Relaxed point defects in ZrMg3 (P-3m1)

Each is one defect in a periodic cell, named by the atoms that it adds and removes. Nearby atoms may have rearranged, and its site needn't be the most stable one. Unless it was free, the lattice is the bulk crystal's, which may come from another functional.

One interstitial H atom (HMg18Zr6), relaxed in r2SCAN with the lattice free:
25
Lattice="0 -0.0001 20.4748 4.8458 2.7976 20.4748 -4.8457 2.7976 20.4748" pbc="T T T"
Mg -0.001 1.858 16.581
Zr -0.002 1.858 21.703
Mg -0.013 1.864 26.937
Mg -3.231 3.722 29.449
Mg 0 3.722 29.461
Mg 3.23 3.722 29.461
Mg 0.001 1.856 31.978
Mg -3.231 3.722 34.505
Mg 0 3.722 34.5
Mg 3.23 3.722 34.5
Mg -1.614 4.656 37.056
Mg 1.615 4.654 37.056
Zr -3.231 3.722 39.655
Zr 0 3.722 39.699
Zr 3.23 3.722 39.699
Zr -1.614 4.656 42.178
Zr 1.615 4.653 42.178
H -3.231 3.722 43.006
Mg 0 3.722 44.833
Mg 3.23 3.722 44.833
Mg -3.231 3.722 44.951
Mg 1.615 4.64 47.411
Mg -1.603 4.662 47.411
Mg -1.617 4.654 52.453
Mg 1.615 4.657 52.453
